Relaxed structures from a DFT study of these cases:
- a 2-atom In cluster on α-cristobalite SiO2(101) with 4.9 single silanols per nm²
- a single In adatom on α-cristobalite SiO2(101) with 4.9 single silanols per nm²
- a 3-atom In cluster on α-cristobalite SiO2(101) with 4.9 single silanols per nm²
- a 4-atom In cluster on α-cristobalite SiO2(101) with 4.9 single silanols per nm²
- a 5-atom In cluster on α-cristobalite SiO2(101) with 4.9 single silanols per nm²
- a 6-atom In cluster on α-cristobalite SiO2(101) with 4.9 single silanols per nm²

They can include metastable forms and reference structures, such as a clean host or a free molecule. Learned potentials proposed many of the starting structures, and made any amorphous part.

A slab (H16In4O64Si32), relaxed in r2SCAN+rVV10 with the first 40 atoms held:
116
Lattice="12.8567 0 0 -2.0524 12.6918 0 0 0 26.8" pbc="T T F"
H 7.08 2.814 2
H 3.353 5.987 2
H -0.375 9.16 2
H 8.755 12.333 2
H 1.73 0.184 2.474
H 10.859 3.357 2.474
H 7.132 6.53 2.474
H 3.405 9.703 2.474
O 5.86 1.102 3.332
O 2.133 4.275 3.332
O 11.262 7.448 3.332
O 7.535 10.621 3.332
Si 6.589 2.542 3.355
Si 2.862 5.715 3.355
Si -0.866 8.888 3.355
Si 8.264 12.061 3.355
Si 2.254 0.294 3.843
O 9.267 0.518 3.774
Si 11.383 3.467 3.843
O 5.539 3.691 3.774
Si 7.656 6.64 3.843
O 1.812 6.864 3.774
Si 3.929 9.813 3.843
O 10.941 10.037 3.774
O 0 2.816 3.898
O 9.129 5.989 3.898
O 5.402 9.162 3.898
O 1.675 12.335 3.898
Si 5.232 0.017 4.345
O 2.383 1.84 4.29
Si 1.505 3.19 4.345
O 11.512 5.013 4.29
Si 10.634 6.363 4.345
O 7.785 8.186 4.29
Si 6.907 9.536 4.345
O 4.058 11.359 4.29
O 7.806 2.578 4.414
O 4.078 5.75 4.414
O 0.351 8.923 4.414
O 9.48 12.096 4.414
Si 5.377 4.892 4.849
Si 9.101 1.718 4.851
O 10.409 2.669 4.866
O 6.68 5.846 4.867
Si 1.649 8.067 4.851
O 2.955 9.017 4.865
Si 10.78 11.24 4.853
O -0.773 12.195 4.863
O 5.287 0.664 5.819
O 1.544 3.807 5.837
O 10.647 6.99 5.834
O 6.94 10.16 5.832
O 8.866 1.146 6.341
O 5.174 4.311 6.346
O 1.435 7.506 6.351
O 10.595 10.682 6.356
O 1.823 11.645 7.21
Si 4.638 0.379 7.259
O 0.074 2.17 7.278
Si 0.893 3.564 7.291
O 9.233 5.307 7.266
Si 10.008 6.731 7.293
O 5.515 8.499 7.28
Si 6.314 9.91 7.295
O 3.593 1.571 7.588
O -0.093 4.789 7.635
O 5.292 11.114 7.635
O 8.998 7.934 7.663
Si 9.4 1.318 7.859
Si 5.693 4.505 7.864
Si 1.961 7.691 7.87
Si -1.755 10.88 7.883
O 10.868 0.666 7.991
O 3.424 7.028 8.03
O 7.155 3.865 8.069
O -0.274 10.266 8.07
O 9.549 2.878 8.265
O 5.797 6.06 8.28
O 2.101 9.247 8.285
O -1.642 12.441 8.294
O 5.788 0.413 8.391
Si 12.38 1.095 8.367
O 2.069 3.539 8.413
Si 8.695 4.248 8.373
O 11.18 6.713 8.406
Si 4.953 7.441 8.365
O 7.48 9.916 8.409
Si 1.266 10.629 8.352
Si 3.406 2.693 8.732
O 8.377 0.549 8.847
O 4.655 3.717 8.841
Si -0.331 5.908 8.785
Si 8.817 9.082 8.804
O 10.079 10.087 8.838
Si 5.053 12.244 8.772
O 0.931 6.919 8.851
O 5.146 8.153 9.814
O 1.431 11.362 9.801
O 12.541 1.69 9.867
O 8.793 4.891 9.859
H 3.029 0.997 10.147
H 12.204 2.572 10.06
O 3.271 1.935 10.182
H 9.664 5.068 10.233
O -0.615 5.179 10.21
H 2.312 11.336 10.198
O 4.695 11.548 10.197
O 8.701 8.45 10.285
H 8.021 7.788 10.438
H 5.139 10.721 10.412
H 4.895 7.601 10.579
H 0.117 5.102 10.85
In 2.873 5.698 11.593
In 5.665 4.809 11.754
In 1.898 3.046 12.448
In 4.688 2.157 12.617

A slab (H16In4O64Si32), relaxed in r2SCAN+rVV10 with the first 40 atoms held:
116
Lattice="12.8567 0 0 -2.0524 12.6918 0 0 0 26.8" pbc="T T F"
H 7.08 2.814 2
H 3.353 5.987 2
H -0.375 9.16 2
H 8.755 12.333 2
H 1.73 0.184 2.474
H 10.859 3.357 2.474
H 7.132 6.53 2.474
H 3.405 9.703 2.474
O 5.86 1.102 3.332
O 2.133 4.275 3.332
O 11.262 7.448 3.332
O 7.535 10.621 3.332
Si 6.589 2.542 3.355
Si 2.862 5.715 3.355
Si -0.866 8.888 3.355
Si 8.264 12.061 3.355
Si 2.254 0.294 3.843
O 9.267 0.518 3.774
Si 11.383 3.467 3.843
O 5.539 3.691 3.774
Si 7.656 6.64 3.843
O 1.812 6.864 3.774
Si 3.929 9.813 3.843
O 10.941 10.037 3.774
O 0 2.816 3.898
O 9.129 5.989 3.898
O 5.402 9.162 3.898
O 1.675 12.335 3.898
Si 5.232 0.017 4.345
O 2.383 1.84 4.29
Si 1.505 3.19 4.345
O 11.512 5.013 4.29
Si 10.634 6.363 4.345
O 7.785 8.186 4.29
Si 6.907 9.536 4.345
O 4.058 11.359 4.29
O 7.806 2.578 4.414
O 4.078 5.75 4.414
O 0.351 8.923 4.414
O 9.48 12.096 4.414
Si 10.78 11.238 4.85
Si 9.102 1.717 4.851
O 10.408 2.669 4.866
Si 5.379 4.893 4.851
O 6.68 5.848 4.867
Si 1.648 8.067 4.851
O 2.955 9.017 4.865
O -0.775 12.195 4.864
O 5.297 0.664 5.818
O 1.517 3.805 5.843
O 10.642 7.01 5.822
O 6.948 10.164 5.83
O 8.877 1.131 6.338
O 10.593 10.661 6.344
O 5.19 4.319 6.354
O 1.433 7.51 6.352
O 1.811 11.66 7.205
Si 4.642 0.386 7.256
O 0.086 2.187 7.332
Si 0.897 3.586 7.318
O 9.269 5.314 7.269
Si 10.014 6.754 7.285
O 5.519 8.507 7.275
Si 6.318 9.916 7.291
O 3.608 1.589 7.577
O 5.294 11.12 7.623
O -0.078 4.809 7.691
O 8.979 7.937 7.654
Si 9.404 1.313 7.857
Si 5.714 4.522 7.871
Si 1.966 7.702 7.868
Si -1.752 10.862 7.866
O 10.869 0.65 8.011
O 3.429 7.035 8.018
O 7.181 3.9 8.088
O -0.271 10.251 8.06
O 9.556 2.873 8.24
O 5.801 6.077 8.29
O 2.117 9.262 8.271
Si 1.265 10.633 8.342
O -1.637 12.426 8.261
O 5.787 0.41 8.394
Si 12.384 1.08 8.37
O 2.101 3.566 8.41
Si 8.731 4.255 8.378
O 11.203 6.791 8.373
Si 4.953 7.455 8.362
O 7.479 9.927 8.411
Si 3.427 2.707 8.725
O 8.376 0.55 8.847
O 4.683 3.722 8.848
Si -0.343 5.96 8.807
Si 8.813 9.082 8.799
O 10.077 10.088 8.833
Si 5.055 12.24 8.769
O 0.944 6.945 8.864
O 12.54 1.754 9.84
O 5.129 8.18 9.808
O 1.42 11.368 9.793
O 8.877 4.889 9.864
H 3.081 0.985 10.117
O 3.282 1.932 10.167
H 9.767 5 10.224
H 2.296 11.331 10.199
O 4.709 11.527 10.188
O -0.722 5.342 10.253
O 8.705 8.452 10.281
H 8.113 7.707 10.418
H 5.105 10.664 10.355
H 12.284 1.253 10.617
H 4.883 7.628 10.574
H -0.026 4.938 10.797
In 2.854 5.704 11.552
In 5.639 4.773 11.739
In 1.874 3.057 12.393
In 4.644 2.132 12.619

A slab (H16In4O64Si32), relaxed in r2SCAN+rVV10 with the first 40 atoms held:
116
Lattice="12.8567 0 0 -2.0524 12.6918 0 0 0 26.8" pbc="T T F"
H 7.08 2.814 2
H 3.353 5.987 2
H -0.375 9.16 2
H 8.755 12.333 2
H 1.73 0.184 2.474
H 10.859 3.357 2.474
H 7.132 6.53 2.474
H 3.405 9.703 2.474
O 5.86 1.102 3.332
O 2.133 4.275 3.332
O 11.262 7.448 3.332
O 7.535 10.621 3.332
Si 6.589 2.542 3.355
Si 2.862 5.715 3.355
Si -0.866 8.888 3.355
Si 8.264 12.061 3.355
Si 2.254 0.294 3.843
O 9.267 0.518 3.774
Si 11.383 3.467 3.843
O 5.539 3.691 3.774
Si 7.656 6.64 3.843
O 1.812 6.864 3.774
Si 3.929 9.813 3.843
O 10.941 10.037 3.774
O 0 2.816 3.898
O 9.129 5.989 3.898
O 5.402 9.162 3.898
O 1.675 12.335 3.898
Si 5.232 0.017 4.345
O 2.383 1.84 4.29
Si 1.505 3.19 4.345
O 11.512 5.013 4.29
Si 10.634 6.363 4.345
O 7.785 8.186 4.29
Si 6.907 9.536 4.345
O 4.058 11.359 4.29
O 7.806 2.578 4.414
O 4.078 5.75 4.414
O 0.351 8.923 4.414
O 9.48 12.096 4.414
Si 9.108 1.72 4.85
Si 10.776 11.237 4.849
O 10.407 2.678 4.864
Si 5.378 4.893 4.857
O 6.681 5.848 4.863
Si 1.65 8.065 4.853
O 2.953 9.02 4.864
O -0.774 12.189 4.865
O 5.227 0.637 5.84
O 1.523 3.846 5.814
O 10.656 7.002 5.826
O 6.947 10.182 5.819
O 8.939 1.134 6.347
O 10.547 10.65 6.334
O 5.202 4.34 6.368
O 1.453 7.498 6.353
O 0.128 2.145 7.241
O 5.499 8.493 7.208
Si 4.596 0.412 7.311
Si 0.875 3.582 7.262
O 9.215 5.337 7.253
Si 9.998 6.755 7.273
Si 6.28 9.911 7.254
O 1.745 11.695 7.311
O -0.168 4.768 7.606
O 8.978 7.956 7.619
O 5.245 11.106 7.59
O 3.612 1.633 7.684
Si 9.443 1.345 7.872
Si 5.681 4.543 7.904
Si 1.937 7.688 7.887
Si 11.066 10.836 7.855
O -0.33 10.172 8.021
O 10.916 0.744 8.12
O 7.152 3.923 8.149
O 3.419 7.088 8.098
O 9.533 2.91 8.249
O -1.63 12.396 8.233
O 5.801 6.108 8.298
O 2.044 9.245 8.305
O 5.803 0.409 8.396
Si 12.47 1.095 8.374
O 2.05 3.638 8.363
Si 8.704 4.287 8.382
O 11.162 6.771 8.396
Si 4.957 7.481 8.36
O 7.43 9.942 8.386
Si 1.184 10.613 8.379
Si -0.38 5.897 8.75
Si 5.078 12.249 8.719
O 8.396 0.548 8.816
Si 3.353 2.784 8.805
O 0.903 6.879 8.833
Si 8.75 9.085 8.76
O 10.026 10.075 8.835
O 4.642 3.766 8.866
O -0.151 1.751 9.842
O 5.135 8.232 9.801
O 1.347 11.344 9.814
O 8.928 4.936 9.859
H 0.756 1.719 10.183
O 2.922 2.172 10.236
H 9.832 4.892 10.203
O -0.739 5.199 10.176
H 6.01 8.163 10.206
O 8.389 8.394 10.186
H 4.846 10.525 10.154
O 4.898 11.493 10.172
H -0.272 4.392 10.415
H 8.835 7.576 10.425
H 1.229 10.89 10.652
H 3.583 1.798 10.853
In 6.74 2.643 11.66
In 3.782 12.548 12.095
In 4.749 2.715 13.612
In 3.615 0.021 13.777

A slab (H16In4O64Si32), relaxed in r2SCAN+rVV10 with the first 40 atoms held:
116
Lattice="12.8567 0 0 -2.0524 12.6918 0 0 0 26.8" pbc="T T F"
H 7.08 2.814 2
H 3.353 5.987 2
H -0.375 9.16 2
H 8.755 12.333 2
H 1.73 0.184 2.474
H 10.859 3.357 2.474
H 7.132 6.53 2.474
H 3.405 9.703 2.474
O 5.86 1.102 3.332
O 2.133 4.275 3.332
O 11.262 7.448 3.332
O 7.535 10.621 3.332
Si 6.589 2.542 3.355
Si 2.862 5.715 3.355
Si -0.866 8.888 3.355
Si 8.264 12.061 3.355
Si 2.254 0.294 3.843
O 9.267 0.518 3.774
Si 11.383 3.467 3.843
O 5.539 3.691 3.774
Si 7.656 6.64 3.843
O 1.812 6.864 3.774
Si 3.929 9.813 3.843
O 10.941 10.037 3.774
O 0 2.816 3.898
O 9.129 5.989 3.898
O 5.402 9.162 3.898
O 1.675 12.335 3.898
Si 5.232 0.017 4.345
O 2.383 1.84 4.29
Si 1.505 3.19 4.345
O 11.512 5.013 4.29
Si 10.634 6.363 4.345
O 7.785 8.186 4.29
Si 6.907 9.536 4.345
O 4.058 11.359 4.29
O 7.806 2.578 4.414
O 4.078 5.75 4.414
O 0.351 8.923 4.414
O 9.48 12.096 4.414
Si 5.379 4.895 4.845
Si 10.781 11.239 4.847
Si 9.106 1.717 4.85
O 10.405 2.677 4.866
O 6.682 5.849 4.865
Si 1.648 8.063 4.852
O 2.953 9.017 4.865
O -0.774 12.194 4.864
O 5.233 0.651 5.833
O 1.538 3.837 5.822
O 10.641 7.007 5.826
O 6.941 10.158 5.834
O 8.926 1.125 6.344
O 5.204 4.311 6.338
O 1.43 7.473 6.339
O 10.59 10.654 6.338
O 0.072 2.177 7.222
Si 4.617 0.423 7.309
Si 0.873 3.582 7.265
O 9.229 5.379 7.309
Si 10.013 6.8 7.293
O 5.463 8.551 7.292
Si 6.297 9.935 7.295
O 1.824 11.678 7.332
O -0.143 4.791 7.606
O 9.006 8.005 7.649
O 5.307 11.168 7.623
O 3.593 1.618 7.672
Si -1.727 10.878 7.848
Si 9.444 1.339 7.864
Si 5.689 4.54 7.862
Si 1.966 7.657 7.857
O 3.434 7.005 8.011
O -0.274 10.216 8.044
O 10.91 0.714 8.095
O 7.157 3.898 8.109
O 9.568 2.917 8.2
O 5.839 6.104 8.235
O 2.108 9.218 8.237
O -1.583 12.448 8.197
Si 12.455 1.105 8.346
Si 8.703 4.264 8.348
O 5.818 0.472 8.395
O 2.021 3.572 8.399
O 11.201 6.812 8.388
Si 4.949 7.45 8.363
O 7.458 9.939 8.42
Si 1.259 10.586 8.395
Si -0.357 5.919 8.749
Si 3.377 2.775 8.793
O 4.631 3.794 8.816
O 0.939 6.881 8.843
Si 8.815 9.143 8.794
O 10.075 10.156 8.836
Si 5.074 12.292 8.762
O 8.401 0.599 8.853
O -0.2 1.755 9.825
O 5.11 8.127 9.83
O 8.854 4.837 9.885
O 1.334 11.155 9.907
H 0.666 1.632 10.234
H 9.753 5.006 10.208
O -0.749 5.215 10.167
O 4.763 11.603 10.204
O 3.121 2.144 10.26
O 8.638 8.462 10.253
H 2.194 11.381 10.275
H -0.318 4.383 10.386
H 5.136 10.73 10.375
H 5.326 7.537 10.569
H 3.816 2.269 10.929
H 9.322 8.627 10.904
In 6.987 4.725 11.561
In 7.184 1.804 12.113
In 4.582 5.504 12.755
In 5.058 2.75 13.621

A slab (H16In4O64Si32), relaxed in PBEsol with the first 40 atoms held:
116
Lattice="12.8567 0 0 -2.0524 12.6918 0 0 0 26.8" pbc="T T F"
H 7.08 2.814 2
H 3.353 5.987 2
H -0.375 9.16 2
H 8.755 12.333 2
H 1.73 0.184 2.474
H 10.859 3.357 2.474
H 7.132 6.53 2.474
H 3.405 9.703 2.474
O 5.86 1.102 3.332
O 2.133 4.275 3.332
O 11.262 7.448 3.332
O 7.535 10.621 3.332
Si 6.589 2.542 3.355
Si 2.862 5.715 3.355
Si -0.866 8.888 3.355
Si 8.264 12.061 3.355
Si 2.254 0.294 3.843
O 9.267 0.518 3.774
Si 11.383 3.467 3.843
O 5.539 3.691 3.774
Si 7.656 6.64 3.843
O 1.812 6.864 3.774
Si 3.929 9.813 3.843
O 10.941 10.037 3.774
O 0 2.816 3.898
O 9.129 5.989 3.898
O 5.402 9.162 3.898
O 1.675 12.335 3.898
Si 5.232 0.017 4.345
O 2.383 1.84 4.29
Si 1.505 3.19 4.345
O 11.512 5.013 4.29
Si 10.634 6.363 4.345
O 7.785 8.186 4.29
Si 6.907 9.536 4.345
O 4.058 11.359 4.29
O 7.806 2.578 4.414
O 4.078 5.75 4.414
O 0.351 8.923 4.414
O 9.48 12.096 4.414
Si 9.102 1.716 4.865
O 10.414 2.669 4.881
Si 5.38 4.891 4.863
O 6.686 5.848 4.883
Si 1.651 8.067 4.863
O 2.962 9.017 4.881
Si 10.784 11.24 4.868
O -0.766 12.197 4.879
O 5.294 0.667 5.825
O 10.644 6.978 5.848
O 6.946 10.145 5.846
O 1.551 3.794 5.852
O 8.856 1.149 6.364
O 5.175 4.327 6.376
O 1.426 7.522 6.375
O 10.607 10.703 6.388
O 1.822 11.638 7.216
Si 4.64 0.377 7.269
O 0.052 2.166 7.3
Si 0.893 3.553 7.311
O 9.217 5.296 7.297
Si 10.003 6.721 7.315
O 5.504 8.491 7.32
Si 6.317 9.898 7.315
O 3.591 1.574 7.599
O -0.089 4.794 7.643
O 5.286 11.11 7.634
O 8.995 7.935 7.683
Si 9.383 1.312 7.894
Si 5.682 4.517 7.908
Si 1.945 7.702 7.906
Si -1.759 10.904 7.93
O 10.852 0.65 8.028
O 7.141 3.864 8.134
O 3.407 7.02 8.068
O -0.274 10.293 8.148
O 9.539 2.871 8.319
O 2.099 9.257 8.344
O 5.788 0.422 8.411
Si 12.356 1.114 8.421
Si 8.687 4.25 8.431
O 5.788 6.069 8.355
O 11.171 6.705 8.442
Si 4.932 7.451 8.426
O 7.475 9.918 8.445
Si 1.276 10.654 8.401
O -1.651 12.461 8.374
O 2.056 3.523 8.457
Si 3.402 2.676 8.77
Si -0.336 5.894 8.818
Si 8.817 9.077 8.841
Si 5.041 12.222 8.792
O 8.366 0.532 8.895
O 4.638 3.725 8.891
O 0.916 6.928 8.896
O 10.077 10.092 8.882
O 1.496 11.42 9.837
O 12.495 1.74 9.918
O 8.806 4.894 9.922
O 5.099 8.178 9.882
H 12.199 2.657 10.069
H 3.124 0.932 10.164
O 3.281 1.901 10.221
O -0.621 5.139 10.238
H 2.418 11.4 10.173
O 4.644 11.493 10.202
H 9.7 5.079 10.265
O 8.705 8.447 10.329
H 5.001 10.594 10.34
H 8.017 7.776 10.473
H 4.827 7.598 10.641
H 0.129 5.082 10.888
In 2.762 5.735 11.591
In 5.563 4.862 11.784
In 1.806 3.06 12.428
In 4.598 2.215 12.689

A slab (H16In4O64Si32), relaxed in rev-vdW-DF2 with the first 40 atoms held:
116
Lattice="12.8567 0 0 -2.0524 12.6918 0 0 0 26.8" pbc="T T F"
H 7.08 2.814 2
H 3.353 5.987 2
H -0.375 9.16 2
H 8.755 12.333 2
H 1.73 0.184 2.474
H 10.859 3.357 2.474
H 7.132 6.53 2.474
H 3.405 9.703 2.474
O 5.86 1.102 3.332
O 2.133 4.275 3.332
O 11.262 7.448 3.332
O 7.535 10.621 3.332
Si 6.589 2.542 3.355
Si 2.862 5.715 3.355
Si -0.866 8.888 3.355
Si 8.264 12.061 3.355
Si 2.254 0.294 3.843
O 9.267 0.518 3.774
Si 11.383 3.467 3.843
O 5.539 3.691 3.774
Si 7.656 6.64 3.843
O 1.812 6.864 3.774
Si 3.929 9.813 3.843
O 10.941 10.037 3.774
O 0 2.816 3.898
O 9.129 5.989 3.898
O 5.402 9.162 3.898
O 1.675 12.335 3.898
Si 5.232 0.017 4.345
O 2.383 1.84 4.29
Si 1.505 3.19 4.345
O 11.512 5.013 4.29
Si 10.634 6.363 4.345
O 7.785 8.186 4.29
Si 6.907 9.536 4.345
O 4.058 11.359 4.29
O 7.806 2.578 4.414
O 4.078 5.75 4.414
O 0.351 8.923 4.414
O 9.48 12.096 4.414
Si 9.101 1.714 4.869
O 10.416 2.67 4.892
Si 5.378 4.888 4.869
O 6.688 5.847 4.893
Si 1.65 8.063 4.869
O 2.963 9.018 4.892
Si 10.781 11.236 4.873
O -0.765 12.196 4.889
O 5.291 0.671 5.828
O 1.547 3.812 5.849
O 10.644 6.993 5.846
O 6.945 10.164 5.843
O 8.848 1.132 6.365
O 5.164 4.302 6.374
O 1.422 7.494 6.375
O 10.591 10.674 6.385
O 1.835 11.628 7.232
Si 4.638 0.379 7.276
O 0.08 2.149 7.294
Si 0.89 3.559 7.31
O 9.242 5.286 7.297
Si 10.004 6.729 7.316
O 5.524 8.479 7.301
Si 6.313 9.906 7.312
O 3.573 1.568 7.604
O 5.265 11.104 7.648
O -0.119 4.781 7.653
O 8.973 7.928 7.688
Si 9.407 1.287 7.888
Si 5.702 4.484 7.9
Si 1.97 7.666 7.9
Si -1.744 10.864 7.921
O 10.877 0.611 7.993
O 3.436 6.977 8.043
O 7.165 3.816 8.094
O -0.26 10.228 8.102
O 9.584 2.852 8.308
O 5.833 6.043 8.335
O 2.138 9.227 8.328
O 5.79 0.436 8.422
Si 12.383 1.077 8.399
Si 8.707 4.221 8.416
O 11.18 6.736 8.44
Si 4.962 7.421 8.401
O 7.474 9.934 8.447
Si 1.285 10.611 8.392
O -1.609 12.429 8.35
O 2.062 3.552 8.454
Si 3.396 2.681 8.773
Si -0.341 5.898 8.824
Si 8.806 9.075 8.848
Si 5.042 12.229 8.806
O 8.387 0.521 8.9
O 4.657 3.707 8.897
O 0.944 6.896 8.903
O 10.088 10.071 8.891
O 12.508 1.688 9.909
O 8.79 4.861 9.916
O 5.128 8.147 9.862
O 1.449 11.353 9.851
H 12.154 2.578 10.083
H 3.037 0.957 10.177
O 3.254 1.911 10.227
H 2.349 11.331 10.235
O 4.652 11.517 10.231
H 9.67 5.033 10.297
O -0.643 5.152 10.251
O 8.682 8.442 10.34
H 5.063 10.654 10.419
H 7.971 7.797 10.494
H 4.86 7.588 10.632
H 0.089 5.09 10.913
In 2.816 5.715 11.701
In 5.674 4.819 11.874
In 1.839 2.996 12.553
In 4.691 2.093 12.72

A slab (H16In4O64Si32), relaxed in PBEsol with the first 40 atoms held:
116
Lattice="12.8567 0 0 -2.0524 12.6918 0 0 0 26.8" pbc="T T F"
H 7.08 2.814 2
H 3.353 5.987 2
H -0.375 9.16 2
H 8.755 12.333 2
H 1.73 0.184 2.474
H 10.859 3.357 2.474
H 7.132 6.53 2.474
H 3.405 9.703 2.474
O 5.86 1.102 3.332
O 2.133 4.275 3.332
O 11.262 7.448 3.332
O 7.535 10.621 3.332
Si 6.589 2.542 3.355
Si 2.862 5.715 3.355
Si -0.866 8.888 3.355
Si 8.264 12.061 3.355
Si 2.254 0.294 3.843
O 9.267 0.518 3.774
Si 11.383 3.467 3.843
O 5.539 3.691 3.774
Si 7.656 6.64 3.843
O 1.812 6.864 3.774
Si 3.929 9.813 3.843
O 10.941 10.037 3.774
O 0 2.816 3.898
O 9.129 5.989 3.898
O 5.402 9.162 3.898
O 1.675 12.335 3.898
Si 5.232 0.017 4.345
O 2.383 1.84 4.29
Si 1.505 3.19 4.345
O 11.512 5.013 4.29
Si 10.634 6.363 4.345
O 7.785 8.186 4.29
Si 6.907 9.536 4.345
O 4.058 11.359 4.29
O 7.806 2.578 4.414
O 4.078 5.75 4.414
O 0.351 8.923 4.414
O 9.48 12.096 4.414
Si 9.112 1.719 4.866
O 10.414 2.68 4.881
Si 5.381 4.893 4.873
O 6.688 5.849 4.879
Si 1.652 8.064 4.87
O 2.96 9.021 4.88
Si 10.777 11.236 4.865
O -0.768 12.188 4.882
O 1.527 3.847 5.819
O 10.662 7.005 5.831
O 6.954 10.182 5.826
O 5.218 0.622 5.857
O 8.947 1.156 6.382
O 5.21 4.356 6.401
O 1.459 7.512 6.388
O 10.528 10.671 6.365
O 0.132 2.123 7.249
O 9.199 5.328 7.25
O 5.463 8.5 7.21
Si 4.582 0.401 7.337
Si 0.869 3.573 7.268
Si 9.988 6.75 7.275
Si 6.266 9.913 7.258
O 1.714 11.686 7.343
O -0.198 4.754 7.595
O 8.954 7.954 7.604
O 5.237 11.125 7.577
O 3.605 1.637 7.709
Si 9.427 1.368 7.926
Si 1.907 7.697 7.944
Si 11.029 10.842 7.904
Si 5.663 4.57 7.955
O -0.367 10.167 8.068
O 10.904 0.781 8.213
O 7.136 3.959 8.245
O 3.398 7.114 8.196
O 9.508 2.932 8.332
O -1.663 12.396 8.324
O 5.784 0.402 8.439
Si 12.471 1.124 8.437
O 2.041 3.66 8.377
Si 8.698 4.328 8.439
O 5.782 6.138 8.362
O 11.146 6.779 8.412
Si 4.943 7.522 8.412
O 2.003 9.251 8.394
O 7.406 9.944 8.41
Si 1.143 10.629 8.444
Si 5.066 12.234 8.745
Si 3.334 2.788 8.836
Si -0.411 5.867 8.762
Si 8.717 9.057 8.775
O 8.378 0.551 8.865
O 4.625 3.778 8.919
O 0.877 6.85 8.876
O 9.99 10.058 8.884
O 5.186 8.317 9.833
O -0.1 1.84 9.879
O 8.979 5.039 9.889
O 1.292 11.397 9.863
H 4.896 10.441 10.122
H 0.843 1.831 10.173
H 9.923 5.016 10.169
O -0.814 5.123 10.166
H 6.109 8.261 10.166
O 8.324 8.31 10.178
O 4.881 11.425 10.18
O 2.85 2.183 10.264
H -0.457 4.223 10.298
H 8.649 7.396 10.295
H 1.267 10.974 10.743
H 3.491 1.776 10.905
In 6.564 2.455 11.865
In 3.57 12.319 12.029
In 1.365 12.315 13.708
In 4.577 2.321 13.764

A slab (H16In4O64Si32), relaxed in rev-vdW-DF2 with the first 40 atoms held:
116
Lattice="12.8567 0 0 -2.0524 12.6918 0 0 0 26.8" pbc="T T F"
H 7.08 2.814 2
H 3.353 5.987 2
H -0.375 9.16 2
H 8.755 12.333 2
H 1.73 0.184 2.474
H 10.859 3.357 2.474
H 7.132 6.53 2.474
H 3.405 9.703 2.474
O 5.86 1.102 3.332
O 2.133 4.275 3.332
O 11.262 7.448 3.332
O 7.535 10.621 3.332
Si 6.589 2.542 3.355
Si 2.862 5.715 3.355
Si -0.866 8.888 3.355
Si 8.264 12.061 3.355
Si 2.254 0.294 3.843
O 9.267 0.518 3.774
Si 11.383 3.467 3.843
O 5.539 3.691 3.774
Si 7.656 6.64 3.843
O 1.812 6.864 3.774
Si 3.929 9.813 3.843
O 10.941 10.037 3.774
O 0 2.816 3.898
O 9.129 5.989 3.898
O 5.402 9.162 3.898
O 1.675 12.335 3.898
Si 5.232 0.017 4.345
O 2.383 1.84 4.29
Si 1.505 3.19 4.345
O 11.512 5.013 4.29
Si 10.634 6.363 4.345
O 7.785 8.186 4.29
Si 6.907 9.536 4.345
O 4.058 11.359 4.29
O 7.806 2.578 4.414
O 4.078 5.75 4.414
O 0.351 8.923 4.414
O 9.48 12.096 4.414
Si 9.11 1.715 4.87
O 10.415 2.679 4.891
Si 5.38 4.89 4.876
O 6.689 5.849 4.89
Si 1.651 8.061 4.874
O 2.962 9.021 4.891
Si 10.776 11.233 4.869
O -0.767 12.188 4.892
O 1.525 3.85 5.825
O 10.659 7.011 5.835
O 6.952 10.187 5.829
O 5.228 0.641 5.853
O 8.932 1.126 6.377
O 5.193 4.328 6.395
O 1.444 7.489 6.383
O 10.527 10.641 6.362
O 5.5 8.483 7.231
Si 4.588 0.407 7.332
O 0.132 2.123 7.262
Si 0.869 3.576 7.279
O 9.216 5.321 7.265
Si 9.992 6.755 7.287
Si 6.276 9.915 7.27
O 1.745 11.673 7.328
O -0.198 4.758 7.617
O 8.948 7.95 7.631
O 5.226 11.113 7.597
O 3.583 1.627 7.704
Si 9.447 1.329 7.913
Si 5.687 4.527 7.94
Si 1.94 7.668 7.928
Si 11.068 10.812 7.89
O -0.327 10.121 8.029
O 3.427 7.048 8.132
O 10.921 0.703 8.16
O 7.16 3.882 8.183
O 9.568 2.901 8.301
O 5.833 6.097 8.345
O -1.603 12.375 8.286
O 5.79 0.422 8.44
Si 12.481 1.077 8.418
O 2.042 3.66 8.395
Si 8.715 4.276 8.418
O 11.154 6.789 8.427
Si 4.966 7.47 8.401
O 2.068 9.229 8.366
O 7.425 9.966 8.419
Si 1.182 10.596 8.417
Si 3.338 2.778 8.844
Si -0.398 5.881 8.783
Si 8.733 9.073 8.796
Si 5.064 12.238 8.76
O 8.39 0.546 8.874
O 4.648 3.751 8.919
O 0.903 6.854 8.887
O 10.03 10.05 8.891
O -0.144 1.754 9.891
O 8.931 4.946 9.903
O 5.14 8.232 9.851
O 1.31 11.354 9.851
H 0.778 1.728 10.227
H 9.853 4.92 10.232
O -0.786 5.162 10.207
H 6.033 8.174 10.246
O 8.344 8.358 10.22
H 4.842 10.48 10.174
O 4.885 11.459 10.209
O 2.884 2.165 10.282
H -0.364 4.307 10.406
H 8.736 7.488 10.412
H 1.234 10.902 10.709
H 3.548 1.796 10.922
In 6.673 2.621 11.819
In 3.659 12.424 12.203
In 4.6 2.741 13.719
In 1.333 12.662 13.785
